Relaxed surfaces of Ni3Sn (P63/mmc)

Miller indices refer to the conventional cell with roughly a = 5.2 Å, c = 4.2 Å. A slab's termination, or an adsorbate's site, needn't be the most stable one. Unless it was free, the lattice is the bulk crystal's, which may come from another functional.

A (0001) slab with H added as an adsorbate (HNi36Sn12), relaxed in RPBE with the first 24 atoms held:
49
Lattice="0 9.2865 0 -8.0424 4.6433 0 0 0 20.7217" pbc="T T F"
Sn -5.362 3.096 5.705
Sn 0 3.096 5.705
Sn -2.681 7.739 5.705
Ni -1.32 0.762 5.969
Ni -2.681 3.119 5.969
Ni -6.723 5.405 5.969
Ni -4.001 5.405 5.969
Ni -1.361 5.405 5.969
Ni -5.362 7.763 5.969
Ni 0 7.763 5.969
Ni -6.681 10.048 5.969
Ni -4.042 10.048 5.969
Ni 0 1.487 8.014
Ni -6.755 3.9 8.014
Ni -3.968 3.9 8.014
Ni -1.393 3.9 8.014
Ni -2.681 6.13 8.014
Ni -6.649 8.543 8.014
Ni -4.074 8.543 8.014
Ni -1.287 8.543 8.014
Ni -5.362 10.773 8.014
Sn -2.681 1.548 8.092
Sn -5.362 6.191 8.092
Sn 0 6.191 8.092
Sn -5.362 3.096 10.126
Sn 0 3.096 10.124
Sn -2.681 7.739 10.126
Ni -1.284 0.75 10.217
Ni -2.673 3.156 10.217
Ni -6.758 5.393 10.217
Ni -3.954 5.378 10.202
Ni -1.389 5.38 10.217
Ni -5.369 7.799 10.217
Ni 0 7.817 10.202
Ni -6.653 10.024 10.217
Ni -4.089 10.021 10.202
Ni -6.723 3.893 12.248
Ni -3.99 3.876 12.248
Ni -2.671 6.161 12.248
Ni -4.052 8.519 12.248
Ni -1.319 8.536 12.248
Ni -5.371 10.804 12.248
Ni 0 1.566 12.31
Ni -1.325 3.86 12.31
Ni -6.717 8.504 12.31
Sn -5.342 6.18 12.505
Sn 0 6.214 12.505
Sn -2.7 10.823 12.505
H 0 3.096 13.117

A (0001) slab with H added as an adsorbate (HNi36Sn12), relaxed in RPBE with the first 24 atoms held:
49
Lattice="0 9.2865 0 -8.0424 4.6433 0 0 0 20.7217" pbc="T T F"
Sn -5.362 3.096 5.705
Sn 0 3.096 5.705
Sn -2.681 7.739 5.705
Ni -1.32 0.762 5.969
Ni -2.681 3.119 5.969
Ni -6.723 5.405 5.969
Ni -4.001 5.405 5.969
Ni -1.361 5.405 5.969
Ni -5.362 7.763 5.969
Ni 0 7.763 5.969
Ni -6.681 10.048 5.969
Ni -4.042 10.048 5.969
Ni 0 1.487 8.014
Ni -6.755 3.9 8.014
Ni -3.968 3.9 8.014
Ni -1.393 3.9 8.014
Ni -2.681 6.13 8.014
Ni -6.649 8.543 8.014
Ni -4.074 8.543 8.014
Ni -1.287 8.543 8.014
Ni -5.362 10.773 8.014
Sn -2.681 1.548 8.092
Sn -5.362 6.191 8.092
Sn 0 6.191 8.092
Sn -5.368 3.099 10.131
Sn 0 3.088 10.131
Sn -2.675 7.742 10.131
Ni -1.29 0.745 10.212
Ni -2.685 3.158 10.205
Ni -6.753 5.388 10.212
Ni -3.965 5.39 10.205
Ni -1.392 5.382 10.205
Ni -5.357 7.801 10.205
Ni 0 7.797 10.212
Ni -6.65 10.025 10.205
Ni -4.077 10.033 10.205
Ni -4.013 3.891 12.247
Ni -1.363 3.865 12.247
Ni -2.666 6.174 12.247
Ni -6.679 8.509 12.247
Ni -4.029 8.534 12.247
Ni -5.376 10.817 12.247
Ni 0 1.543 12.313
Ni -6.706 3.872 12.313
Ni -1.336 8.515 12.313
Sn -2.706 1.562 12.523
Sn -5.336 6.206 12.523
Sn 0 6.162 12.523
H 0 0 12.992

A (0001) slab with S added as an adsorbate (Ni36SSn12), relaxed in RPBE with the first 24 atoms held:
49
Lattice="0 9.2865 0 -8.0424 4.6433 0 0 0 20.7217" pbc="T T F"
Sn -5.362 3.096 5.705
Sn 0 3.096 5.705
Sn -2.681 7.739 5.705
Ni -1.32 0.762 5.969
Ni -2.681 3.119 5.969
Ni -6.723 5.405 5.969
Ni -4.001 5.405 5.969
Ni -1.361 5.405 5.969
Ni -5.362 7.763 5.969
Ni 0 7.763 5.969
Ni -6.681 10.048 5.969
Ni -4.042 10.048 5.969
Ni 0 1.487 8.014
Ni -6.755 3.9 8.014
Ni -3.968 3.9 8.014
Ni -1.393 3.9 8.014
Ni -2.681 6.13 8.014
Ni -6.649 8.543 8.014
Ni -4.074 8.543 8.014
Ni -1.287 8.543 8.014
Ni -5.362 10.773 8.014
Sn -2.681 1.548 8.092
Sn -5.362 6.191 8.092
Sn 0 6.191 8.092
Sn 0 3.096 10.129
Sn -2.681 7.739 10.129
Ni -1.261 0.728 10.194
Sn -5.362 3.096 10.158
Ni -2.698 3.152 10.22
Ni -6.742 5.374 10.22
Ni -3.981 5.374 10.22
Ni -1.42 5.371 10.194
Ni -5.362 7.831 10.194
Ni -6.644 10.047 10.22
Ni -4.079 10.047 10.22
Ni -8.025 12.439 10.22
Ni -1.379 3.86 12.253
Ni -8.015 6.163 12.253
Ni -2.708 6.163 12.253
Ni -1.302 8.504 12.253
Ni -6.691 8.55 12.253
Ni -4.032 8.55 12.253
Ni -6.717 3.878 12.369
Ni -4.006 3.878 12.369
Ni -5.362 10.817 12.369
Sn -2.624 1.515 12.481
Sn -0.057 6.158 12.481
Sn -5.362 6.257 12.481
S -5.362 3.096 13.908

A (0001) slab with S added as an adsorbate (Ni36SSn12), relaxed in RPBE with the first 24 atoms held:
49
Lattice="0 9.2865 0 -8.0424 4.6433 0 0 0 20.7217" pbc="T T F"
Sn -5.362 3.096 5.705
Sn 0 3.096 5.705
Sn -2.681 7.739 5.705
Ni -1.32 0.762 5.969
Ni -2.681 3.119 5.969
Ni -6.723 5.405 5.969
Ni -4.001 5.405 5.969
Ni -1.361 5.405 5.969
Ni -5.362 7.763 5.969
Ni 0 7.763 5.969
Ni -6.681 10.048 5.969
Ni -4.042 10.048 5.969
Ni 0 1.487 8.014
Ni -6.755 3.9 8.014
Ni -3.968 3.9 8.014
Ni -1.393 3.9 8.014
Ni -2.681 6.13 8.014
Ni -6.649 8.543 8.014
Ni -4.074 8.543 8.014
Ni -1.287 8.543 8.014
Ni -5.362 10.773 8.014
Sn -2.681 1.548 8.092
Sn -5.362 6.191 8.092
Sn 0 6.191 8.092
Sn -5.371 3.101 10.123
Sn 0 3.084 10.123
Sn -2.671 7.744 10.123
Ni -1.285 0.742 10.245
Ni -2.696 3.162 10.194
Ni -6.757 5.385 10.245
Ni -3.956 5.397 10.194
Ni -1.39 5.371 10.194
Ni -5.346 7.805 10.194
Ni 0 7.803 10.245
Ni -6.652 10.014 10.194
Ni -4.087 10.04 10.194
Ni -1.386 3.843 12.239
Ni -4.022 3.922 12.239
Ni -2.635 6.165 12.239
Ni -6.656 8.486 12.239
Ni -4.021 8.566 12.239
Ni -5.408 10.808 12.239
Ni 0 1.555 12.374
Ni -6.695 3.866 12.374
Ni -1.347 8.509 12.374
Sn -2.761 1.594 12.486
Sn 0 6.099 12.486
Sn -5.282 6.237 12.486
S 0 0 13.878
